Relaxed crystal structures

Ba3Nb4O13 (C2/c), relaxed in r2SCAN:
{"group": "C2/c", "cell": {"a": 15.912, "b": 9.863, "c": 10.41, "beta": 106.43}, "sites": [["Ba", "4e", 0, 0.0718, 0.25], ["Ba", "8f", 0.2024, 0.2128, 0.6872], ["Nb", "8f", 0.0763, 0.2083, -0.0128], ["Nb", "8f", 0.1068, 0.4568, 0.3497], ["O", "4e", 0, 0.3658, 0.25], ["O", "8f", 0.034, 0.145, 0.5322], ["O", "8f", 0.0727, 0.4002, -0.0541], ["O", "8f", 0.1204, 0.1182, 0.8668], ["O", "8f", 0.1381, 0.1782, 0.1611], ["O", "8f", 0.1771, 0.3354, 0.4537], ["O", "8f", 0.1695, 0.4768, 0.7464]]}

Ca3V4O13 (C2/c), relaxed in r2SCAN:
{"group": "C2/c", "cell": {"a": 14.85, "b": 8.455, "c": 9.665, "beta": 99.2}, "sites": [["Ca", "4e", 0, 0.0967, 0.25], ["Ca", "8f", 0.1726, 0.1746, 0.636], ["V", "8f", 0.0786, 0.1919, -0.0207], ["V", "8f", 0.109, 0.4675, 0.3362], ["O", "4e", 0, 0.3881, 0.25], ["O", "8f", 0.0309, 0.1634, 0.501], ["O", "8f", 0.0932, 0.4027, -0.0296], ["O", "8f", 0.1015, 0.107, 0.8303], ["O", "8f", 0.1388, 0.1122, 0.1232], ["O", "8f", 0.1776, 0.3212, 0.4054], ["O", "8f", 0.1603, 0.4333, 0.7264]]}

Ca3V4O13 (C2/c), no spin, relaxed in r2SCAN:
{"group": "C2/c", "cell": {"a": 13.753, "b": 9.313, "c": 9.282, "beta": 105.34}, "sites": [["Ca", "4e", 0, 0.0737, 0.25], ["Ca", "8f", 0.2009, 0.2239, 0.6803], ["V", "8f", 0.0735, 0.2023, -0.0132], ["V", "8f", 0.1077, 0.4699, 0.3527], ["O", "4e", 0, 0.3689, 0.25], ["O", "8f", 0.0431, 0.1429, 0.5178], ["O", "8f", 0.0673, 0.3911, -0.0494], ["O", "8f", 0.1168, 0.119, 0.8533], ["O", "8f", 0.1435, 0.1728, 0.1624], ["O", "8f", 0.1893, 0.3576, 0.4589], ["O", "8f", 0.1645, 0.4609, 0.7351]]}

Ca3V4O13 (C2/c), relaxed in r2SCAN:
{"group": "C2/c", "cell": {"a": 13.753, "b": 9.313, "c": 9.282, "beta": 105.34}, "sites": [["Ca", "4e", 0, 0.0737, 0.25], ["Ca", "8f", 0.2009, 0.2239, 0.6803], ["V", "8f", 0.0735, 0.2023, -0.0132], ["V", "8f", 0.1077, 0.4699, 0.3526], ["O", "4e", 0, 0.3689, 0.25], ["O", "8f", 0.0431, 0.143, 0.5178], ["O", "8f", 0.0674, 0.3911, -0.0494], ["O", "8f", 0.1168, 0.119, 0.8533], ["O", "8f", 0.1435, 0.1728, 0.1624], ["O", "8f", 0.1893, 0.3576, 0.4589], ["O", "8f", 0.1645, 0.4609, 0.7351]]}
